Relaxed surfaces of CaCuGa6 (P4/mmm)

Miller indices refer to the conventional cell with roughly a = 4.4 Å, c = 7.9 Å. A slab's termination, or an adsorbate's site, needn't be the most stable one. Unless it was free, the lattice is the bulk crystal's, which may come from another functional.

A (001) slab (4 Ca, 4 Cu and 24 Ga atoms), relaxed in r2SCAN+rVV10:
32
Lattice="4.3012 0 0 0 8.6024 0 0 0 30.6034" pbc="T T F"
Ca 0 0 7.794
Ga 2.151 2.172 8.366
Ga 2.151 6.431 8.366
Ga 2.151 4.301 9.922
Ga 0 2.227 9.964
Ga 0 6.376 9.964
Ga 2.151 0 10.062
Cu 0 0 11.31
Cu 0 4.301 11.34
Ga 0 2.152 12.641
Ga 2.151 4.301 12.631
Ga 0 6.45 12.641
Ga 2.151 0 12.674
Ga 2.151 2.155 14.088
Ga 2.151 6.448 14.088
Ca 0 0 15.313
Ca 0 4.301 15.29
Ga 2.151 2.146 16.515
Ga 2.151 6.456 16.515
Ga 2.151 4.301 17.929
Ga 2.151 0 17.973
Ga 0 2.149 17.962
Ga 0 6.453 17.962
Cu 0 0 19.264
Cu 0 4.301 19.294
Ga 2.151 4.301 20.542
Ga 0 2.074 20.64
Ga 0 6.528 20.64
Ga 2.151 0 20.681
Ga 2.151 2.129 22.238
Ga 2.151 6.473 22.238
Ca 0 4.301 22.809

A (102) slab (4 Ca, 4 Cu and 24 Ga atoms), relaxed in r2SCAN+rVV10:
32
Lattice="4.3012 0 0 0 11.6065 0 0 0 25.6201" pbc="T T F"
Ga 2.151 10.493 7.539
Ga 2.151 1.439 7.832
Ga 0 4.876 8.007
Cu 0 2.504 8.49
Ca 0 8.396 8.562
Ga 2.151 6.025 8.797
Ga 0 11.589 8.859
Ga 2.151 3.53 9.44
Ga 2.151 10.25 10.246
Ga 2.151 7.635 10.707
Ga 0 1.847 10.868
Ca 0 5.242 11.421
Cu 0 10.996 11.37
Ga 0 8.529 11.844
Ga 2.151 2.798 11.933
Ga 2.151 0.249 12.361
Ga 2.151 7.024 13.259
Ga 2.151 4.476 13.688
Ga 0 10.352 13.776
Ca 0 2.031 14.199
Cu 0 7.884 14.25
Ga 0 5.427 14.752
Ga 2.151 11.246 14.913
Ga 2.151 8.63 15.374
Ga 2.151 3.744 16.18
Ga 2.151 1.248 16.823
Ga 0 7.291 16.762
Cu 0 4.769 17.13
Ca 0 10.484 17.058
Ga 0 2.397 17.613
Ga 2.151 5.835 17.788
Ga 2.151 8.387 18.081

A (111) slab (8 Ca, 8 Cu and 48 Ga atoms), relaxed in r2SCAN+rVV10:
64
Lattice="8.9 0 0 -4.1573 11.4332 0 0 0 26.3528" pbc="T T F"
Cu 2.464 0.884 8.231
Ga 4.478 4.908 8.425
Ga 2.536 10.606 8.424
Ga 0.791 2.479 8.504
Ga -1.925 10.024 8.485
Ga 0.042 4.855 8.64
Ga -0.956 7.733 8.668
Ga 0.074 0.011 8.937
Ca 6.665 2.474 8.96
Ca 4.638 8.114 8.953
Ga 2.299 5.894 9.143
Ga 1.435 8.476 9.146
Ga 4.486 0.015 9.232
Ga 3.41 2.838 9.278
Ga 6.661 5.668 9.285
Cu 1.435 3.868 10.524
Cu -0.549 9.41 10.522
Ga 0.197 1.701 11.117
Ga -2.888 10.251 11.109
Ga 2.613 7.418 11.245
Ga 4.691 1.698 11.253
Ga -0.862 4.607 11.338
Ga -1.846 7.36 11.344
Ca 4.64 4.922 11.818
Ca 2.59 10.647 11.77
Ga 6.825 2.475 12.105
Ga 4.74 8.203 12.093
Ga 2.493 2.51 12.273
Ga -0.625 11.107 12.286
Ga 1.439 5.449 12.37
Ga 0.455 8.198 12.372
Cu 1.306 0.471 13.03
Cu -0.72 6.215 13.323
Ga 8.046 1.236 13.983
Ga 4.873 9.921 13.981
Ga 6.992 4.175 14.08
Ga 5.953 7.012 14.067
Ga 2.66 4.21 14.248
Ga 0.588 9.915 14.26
Ca 4.846 1.764 14.535
Ca 2.738 7.471 14.583
Ga 1.447 2.078 15.015
Ga -1.726 10.758 15.009
Ga 4.795 4.987 15.1
Ga 2.715 10.701 15.108
Ga 0.389 4.984 15.236
Ga -0.684 7.867 15.244
Cu -0.85 2.817 15.829
Cu -3.023 8.708 15.831
Ga 2.825 1.017 17.068
Ga 6.076 3.848 17.075
Ga 5 6.67 17.12
Ga 7.187 0.791 17.21
Ga 3.893 9.643 17.207
Ca 2.821 4.211 17.393
Ga 0.512 6.674 17.416
Ca 0.69 10.005 17.4
Ga 0.544 1.831 17.713
Ga -2.616 10.385 17.685
Ga -0.206 4.206 17.849
Ga 5.008 1.777 17.928
Ga 2.792 7.512 17.929
Ga -1.647 8.095 17.868
Cu -1.878 5.801 18.122

A (100) slab (3 Ca, 3 Cu and 18 Ga atoms), relaxed in r2SCAN+rVV10 with the first 8 atoms held:
24
Lattice="4.3012 0 0 0 7.7917 0 0 0 25.773" pbc="T T F"
Ca 0 0 11.811
Ga 2.151 2.589 11.811
Cu 0 3.896 11.811
Ga 2.151 5.203 11.811
Ga 2.151 1.202 13.962
Ga 0 2.589 13.962
Ga 0 5.203 13.962
Ga 2.151 6.59 13.962
Ga 2.151 2.539 7.344
Ga 2.151 5.252 7.344
Cu 0 3.896 7.506
Ca 0 0 7.573
Ga 2.151 1.216 9.644
Ga 0 2.596 9.604
Ga 0 5.195 9.604
Ga 2.151 6.576 9.644
Ca 0 0 16.144
Cu 0 3.896 16.104
Ga 2.151 2.561 16.172
Ga 2.151 5.231 16.172
Ga 0 2.61 18.349
Ga 0 5.182 18.349
Ga 2.151 1.238 18.387
Ga 2.151 6.554 18.387

A (112) slab (5 Ca, 5 Cu and 30 Ga atoms), relaxed in r2SCAN+rVV10:
40
Lattice="6.0828 0 0 0 9.8849 0 0 0 26.0887" pbc="T T F"
Ga 0 2.822 7.614
Ga 1.675 0.904 7.765
Ga 4.407 0.904 7.765
Ca 3.041 4.123 8.34
Cu 0 9.005 8.269
Ga 0 5.202 8.545
Ga 1.716 7.178 8.464
Ga 4.367 7.178 8.464
Ga 3.041 1.392 9.978
Ga 1.521 9.224 10.238
Ga 4.562 9.224 10.238
Cu 3.041 7.254 10.641
Ca 0 2.403 10.798
Ga 1.39 5.365 10.901
Ga 4.692 5.365 10.901
Ga 3.041 3.397 11.353
Ga 0 9.433 12.315
Ga 1.567 7.403 12.618
Ga 4.516 7.403 12.618
Ca 3.041 0.527 13.044
Cu 0 5.47 13.044
Ga 1.567 3.536 13.471
Ga 4.516 3.536 13.471
Ga 0 1.506 13.774
Ga 3.041 7.542 14.736
Ga 1.39 5.574 15.188
Ga 4.692 5.574 15.188
Ca 0 8.536 15.291
Cu 3.041 3.685 15.448
Ga 1.521 1.715 15.851
Ga 4.562 1.715 15.851
Ga 3.041 9.547 16.111
Ga 0 5.737 17.544
Ga 1.716 3.762 17.624
Ga 4.367 3.762 17.624
Ca 3.041 6.816 17.749
Cu 0 1.934 17.82
Ga 1.675 0.15 18.323
Ga 4.407 0.15 18.323
Ga 0 8.117 18.475

A (214) slab (8 Ca, 8 Cu and 48 Ga atoms), relaxed in r2SCAN+rVV10:
64
Lattice="9.6177 0 0 3.8471 10.9504 0 0 0 25.5013" pbc="T T F"
Ga 10.696 4.208 7.744
Ga 4.906 8.802 7.754
Ga 6.792 7.224 7.918
Ga 9.855 1.808 8.045
Cu 1.989 0.092 8.118
Ca 3.94 5.47 8.11
Ga 7.764 9.541 8.107
Ga 2.999 2.385 8.425
Ga 10.409 10.164 8.671
Ga 5.608 2.826 8.88
Ga 12.271 8.352 8.879
Cu 7.645 1.389 9.227
Ga 6.834 5.104 9.175
Ca 9.577 6.813 9.354
Ga 13.344 10.614 9.485
Ga 8.839 3.655 9.702
Ga 2.967 0.437 10.324
Ga 1.87 4.205 10.354
Ga 8.683 9.678 10.603
Ga 2.899 6.629 10.717
Cu 3.887 2.711 10.783
Ga 5.81 1.083 10.903
Ca 5.783 8.091 10.906
Ga 4.932 4.938 11.073
Ga 8.637 1.73 11.519
Ga 7.644 5.541 11.745
Ga 0.958 0.029 11.858
Ca 11.544 9.427 12.028
Cu 9.63 3.965 12.101
Ga 8.648 7.887 12.23
Ga 1.967 2.393 12.319
Ga 10.613 6.235 12.448
Ga 4.775 3.088 13.053
Ga 3.803 6.93 13.182
Ga 6.74 1.436 13.271
Cu 5.758 5.358 13.401
Ca 7.691 10.846 13.473
Ga 4.813 9.294 13.643
Ga 7.745 3.782 13.756
Ga 6.751 7.593 13.982
Ga 10.457 4.385 14.428
Ca 9.605 1.232 14.595
Ga 9.579 8.241 14.599
Cu 11.501 6.612 14.718
Ga 2.871 2.694 14.784
Ga 10.553 10.596 14.898
Ga 3.901 5.118 15.148
Ga 12.421 8.886 15.177
Ga 6.549 5.668 15.799
Ga 5.891 9.66 16.016
Ca 5.811 2.51 16.147
Ga 8.555 4.219 16.327
Cu 7.743 7.934 16.275
Ga 3.118 0.971 16.623
Ga 9.781 6.497 16.621
Ga 8.826 10.11 16.83
Ga 2.772 6.938 17.077
Ca 1.831 3.853 17.391
Cu 3.781 9.231 17.383
Ga 11.472 10.732 17.394
Ga 5.534 7.515 17.456
Ga 8.596 2.099 17.584
Ga 0.864 0.521 17.748
Ga 4.692 5.115 17.757

A (301) slab (8 Ca, 8 Cu and 48 Ga atoms), relaxed in r2SCAN+rVV10 with the first 24 atoms held:
64
Lattice="4.3012 0 0 0 23.7675 0 0 0 26.0639" pbc="T T F"
Cu 0 19.158 11.035
Ga 2.151 8.456 11.253
Ga 2.151 20.443 11.272
Ga 0 9.82 11.504
Ca 0 22.989 11.74
Ga 0 12.391 11.977
Ga 2.151 1.768 12.209
Ga 2.151 13.755 12.228
Cu 0 3.053 12.445
Ga 2.151 4.339 12.682
Ga 2.151 16.119 12.663
Ga 0 17.483 12.914
Ca 0 6.885 13.15
Ga 0 20.054 13.387
Ga 2.151 9.431 13.619
Ga 2.151 21.418 13.638
Cu 0 10.716 13.855
Ga 2.151 0.015 14.073
Ga 2.151 12.002 14.092
Ga 0 1.378 14.324
Ca 0 14.548 14.56
Ga 0 3.95 14.797
Ga 2.151 5.313 15.048
Ga 2.151 17.094 15.029
Ca 0 0.198 7.775
Ga 2.151 2.544 7.874
Ga 0 13.182 7.921
Ga 2.151 14.52 7.894
Cu 0 3.778 8.233
Ga 2.151 5.198 8.3
Ga 2.151 16.966 8.271
Ga 0 18.29 8.588
Ca 0 7.666 8.995
Ga 0 20.792 9.024
Ga 2.151 10.127 9.087
Ga 2.151 22.095 9.237
Cu 0 11.381 9.583
Ga 2.151 12.74 9.829
Ga 2.151 0.724 9.875
Ga 0 2.161 10.118
Ca 0 15.403 10.379
Ga 0 4.742 10.495
Ga 2.151 17.856 10.717
Ga 2.151 6.082 10.803
Cu 0 18.404 15.273
Ga 2.151 7.682 15.555
Ga 0 9.01 15.606
Ga 2.151 19.691 15.581
Ca 0 22.146 15.912
Ga 0 11.601 16.257
Ga 2.151 0.99 16.47
Ga 2.151 13.032 16.572
Cu 0 2.365 16.711
Ga 2.151 3.592 17.136
Ga 2.151 15.444 17.075
Ga 0 16.739 17.243
Ca 0 6.035 17.334
Ga 0 19.244 17.716
Ga 2.151 10.812 17.835
Cu 0 9.52 17.949
Ga 2.151 20.568 18.04
Ga 2.151 8.236 18.206
Ga 0 0.58 18.402
Ga 2.151 23.012 18.416

A (203) slab (7 Ca, 7 Cu and 42 Ga atoms), relaxed in r2SCAN+rVV10 with the first 19 atoms held:
56
Lattice="4.3012 0 0 0 20.2322 0 0 0 26.626" pbc="T T F"
Ga 2.151 17.043 11.595
Cu 0 0.258 11.657
Ga 2.151 3.704 11.718
Ga 2.151 1.264 12.49
Ga 2.151 7.995 12.479
Ga 0 11.38 12.49
Ca 0 14.746 12.485
Ga 0 18.111 12.479
Ga 2.151 5.556 13.251
Cu 0 9.002 13.313
Ga 2.151 12.449 13.375
Ca 0 3.258 14.141
Ga 0 6.624 14.136
Ga 2.151 10.009 14.147
Ga 2.151 16.74 14.136
Ga 0 20.125 14.147
Ga 2.151 14.3 14.908
Ga 2.151 0.961 15.031
Cu 0 17.747 14.969
Ga 0 5.231 7.608
Ca 0 8.756 7.846
Ga 2.151 1.742 7.909
Ga 2.151 19.396 7.996
Ga 2.151 6.48 8.166
Cu 0 2.926 8.387
Ga 2.151 10.767 8.951
Ga 0 0.474 9.071
Ga 2.151 4.072 9.136
Ga 0 14.014 9.262
Ca 0 17.511 9.313
Ga 2.151 8.232 9.943
Cu 0 11.667 9.875
Ga 2.151 15.193 9.904
Ga 2.151 19.556 10.695
Ga 0 2.602 10.839
Ga 0 9.371 10.831
Ga 2.151 12.713 10.779
Ca 0 6.024 10.93
Ga 2.151 5.115 15.787
Ga 0 8.706 15.845
Ca 0 11.971 15.756
Ga 0 15.406 15.794
Ga 2.151 18.685 15.93
Cu 0 6.253 16.581
Ga 2.151 2.745 16.797
Ga 2.151 9.788 16.878
Ga 2.151 7.296 17.218
Ca 0 0.484 17.332
Ga 0 3.976 17.408
Ga 2.151 13.963 17.455
Ga 0 17.56 17.537
Cu 0 15.138 18.238
Ga 2.151 11.617 18.52
Ga 2.151 18.831 18.65
Ga 2.151 16.252 18.74
Ga 0 12.865 19.072

A (111) slab (4 Ca, 4 Cu and 24 Ga atoms), relaxed in r2SCAN+rVV10 with the first 12 atoms held:
32
Lattice="6.0828 0 0 3.0414 8.3642 0 0 0 25.4115" pbc="T T F"
Ga 1.521 0.753 11.284
Ga 4.562 0.753 11.284
Ga 6.083 5.033 11.323
Ca 3.041 6.152 11.76
Ga 1.521 3.188 12.235
Ga 4.562 3.188 12.235
Ga 6.083 7.272 12.197
Cu 6.083 1.417 13.176
Ga 4.562 8.011 14.118
Ga 7.603 8.011 14.118
Ga 3.041 3.927 14.156
Ca 6.083 5.047 14.593
Cu 6.083 3.001 8.065
Ga 3.041 6.022 8.349
Ga 1.816 1.607 8.518
Ga 4.266 1.607 8.518
Ca 6.083 7.11 8.986
Ga 3.041 8.319 9.169
Ga 1.572 4.268 9.329
Ga 4.511 4.268 9.329
Cu 3.041 2.58 10.474
Ga 1.495 2.09 15.126
Ga 4.588 2.09 15.126
Ga 3.041 6.197 15.068
Cu 3.041 0.196 15.918
Ga 4.382 7.051 17.187
Ga 7.783 7.051 17.187
Ga 6.083 2.913 17.28
Ca 3.041 4.03 17.349
Ga 1.73 1.154 17.812
Ga 4.353 1.154 17.812
Ga 6.083 5.333 17.804

A (114) slab (7 Ca, 7 Cu and 42 Ga atoms), relaxed in r2SCAN+rVV10:
56
Lattice="6.0828 0 0 0 14.4469 0 0 0 26.1183" pbc="T T F"
Ga 1.812 0.639 7.617
Ga 4.271 0.639 7.617
Ga 0 13.349 7.845
Cu 0 2.159 8.289
Ga 1.735 3.89 8.265
Ga 4.348 3.89 8.265
Ca 0 9.311 8.4
Ga 0 5.822 8.494
Ga 3.041 9.737 8.699
Ga 1.667 11.907 9.301
Ga 4.416 11.907 9.301
Ca 3.041 6.66 9.759
Cu 3.041 13.986 9.789
Ga 1.574 1.548 10.133
Ga 4.508 1.548 10.133
Ga 3.041 3.598 10.548
Ga 0 7.236 10.686
Ga 1.641 9.334 11.027
Ga 4.442 9.334 11.027
Cu 0 11.253 11.171
Ca 0 4.153 11.465
Ga 1.436 13.291 11.594
Ga 4.647 13.291 11.594
Ga 0 0.954 12.052
Ga 3.041 4.92 12.563
Ga 1.427 6.923 12.875
Ga 4.655 6.923 12.875
Ca 3.041 1.641 13.059
Cu 3.041 8.865 13.059
Ga 1.427 10.807 13.244
Ga 4.655 10.807 13.244
Ga 3.041 12.81 13.555
Ga 0 2.329 14.067
Ga 1.436 4.438 14.524
Ga 4.647 4.438 14.524
Ca 0 13.577 14.654
Cu 0 6.476 14.947
Ga 1.641 8.395 15.092
Ga 4.442 8.395 15.092
Ga 0 10.493 15.433
Ga 3.041 14.131 15.57
Ga 1.574 1.735 15.985
Ga 4.508 1.735 15.985
Cu 3.041 3.744 16.329
Ca 3.041 11.069 16.359
Ga 1.667 5.822 16.817
Ga 4.416 5.822 16.817
Ga 3.041 7.993 17.419
Ga 0 11.907 17.624
Ca 0 8.419 17.718
Cu 0 1.124 17.83
Ga 1.735 13.84 17.853
Ga 4.348 13.84 17.853
Ga 0 4.38 18.274
Ga 1.812 2.643 18.501
Ga 4.271 2.643 18.501

A (101) slab (6 Ca, 6 Cu and 36 Ga atoms), relaxed in r2SCAN+rVV10:
48
Lattice="4.3012 0 0 0 17.8001 0 0 0 26.3166" pbc="T T F"
Ca 0 17.794 7.844
Ga 0 5.394 8.183
Ga 0 14.38 8.311
Ga 2.151 2.16 8.467
Ga 2.151 6.671 8.472
Ga 2.151 15.64 8.676
Ga 2.151 11.226 8.875
Cu 0 3.193 9.211
Cu 0 12.278 9.459
Ga 2.151 8.844 9.629
Ga 2.151 4.435 9.869
Ga 2.151 17.7 10.05
Ga 2.151 13.515 10.163
Ga 0 10.035 10.625
Ga 0 1.163 10.651
Ca 0 6.849 11.196
Ca 0 15.76 11.477
Ga 0 3.481 11.774
Ga 0 12.41 11.929
Ga 2.151 4.728 12.422
Ga 2.151 9.151 12.351
Ga 2.151 0.148 12.59
Ga 2.151 13.595 12.748
Cu 0 1.332 13.158
Cu 0 10.232 13.158
Ga 2.151 6.869 13.568
Ga 2.151 2.516 13.726
Ga 2.151 15.736 13.894
Ga 2.151 11.313 13.965
Ga 0 8.054 14.387
Ga 0 16.983 14.543
Ca 0 4.704 14.839
Ca 0 13.615 15.121
Ga 0 1.501 15.665
Ga 0 10.429 15.691
Ga 2.151 6.949 16.153
Ga 2.151 2.764 16.266
Ga 2.151 16.029 16.447
Ga 2.151 11.62 16.687
Cu 0 8.186 16.858
Cu 0 17.272 17.105
Ga 2.151 9.238 17.442
Ga 2.151 4.824 17.64
Ga 2.151 0.504 17.849
Ga 2.151 13.793 17.844
Ga 0 6.084 18.005
Ga 0 15.07 18.134
Ca 0 2.671 18.472

A (205) slab (9 Ca, 9 Cu and 54 Ga atoms), relaxed in r2SCAN+rVV10 with the first 27 atoms held:
72
Lattice="4.3012 0 0 0 26.5584 0 0 0 27.2321" pbc="T T F"
Ga 2.151 7.019 11.435
Ca 0 4.572 11.723
Ga 2.151 2.125 12.012
Ga 0 12.849 12.151
Ga 2.151 26.128 12.151
Cu 0 10.341 12.354
Ga 0 7.832 12.558
Ga 2.151 21.111 12.558
Ga 2.151 18.556 12.697
Ca 0 16.11 12.985
Ga 2.151 13.663 13.274
Ga 2.151 11.108 13.413
Ga 0 24.387 13.413
Cu 0 21.878 13.616
Ga 2.151 6.091 13.819
Ga 0 19.37 13.819
Ga 2.151 3.536 13.958
Ca 0 1.089 14.247
Ga 2.151 25.201 14.536
Ga 0 9.366 14.675
Ga 2.151 22.645 14.675
Cu 0 6.858 14.878
Ga 0 4.349 15.081
Ga 2.151 17.629 15.081
Ga 2.151 15.073 15.22
Ca 0 12.627 15.509
Ga 2.151 10.18 15.797
Ga 2.151 24.924 7.343
Ga 2.151 0.964 8.085
Ga 0 4.587 8.385
Ga 2.151 10.218 8.526
Cu 0 2.143 8.676
Ga 0 26.046 8.719
Ga 2.151 12.727 9.104
Ga 2.151 5.674 9.294
Ca 0 8.035 9.32
Ga 2.151 3.11 9.601
Ga 0 16.178 9.637
Ga 0 11.202 9.923
Cu 0 13.753 9.854
Ga 2.151 21.813 9.914
Ga 2.151 24.442 10.034
Ga 2.151 17.245 10.555
Ca 0 19.614 10.555
Ga 0 1.186 10.937
Ga 2.151 14.683 10.859
Cu 0 25.269 11.125
Ga 2.151 9.68 11.183
Ga 0 22.767 11.221
Ga 0 20.991 15.949
Ga 2.151 7.519 16.041
Cu 0 18.481 16.135
Ga 0 15.982 16.315
Ga 2.151 2.515 16.368
Ca 0 24.183 16.656
Ga 2.151 26.516 16.687
Ga 2.151 19.217 17.194
Ga 0 5.988 17.308
Ga 2.151 21.938 17.257
Cu 0 3.443 17.383
Ga 0 1.017 17.591
Ga 2.151 14.041 17.59
Ca 0 9.147 17.904
Ga 2.151 11.495 17.94
Ga 2.151 4.463 18.124
Ga 0 17.521 18.544
Cu 0 14.972 18.583
Ga 2.151 6.98 18.691
Ga 0 12.555 18.86
Ca 0 20.546 19.01
Ga 2.151 15.995 19.329
Ga 2.151 18.516 19.863
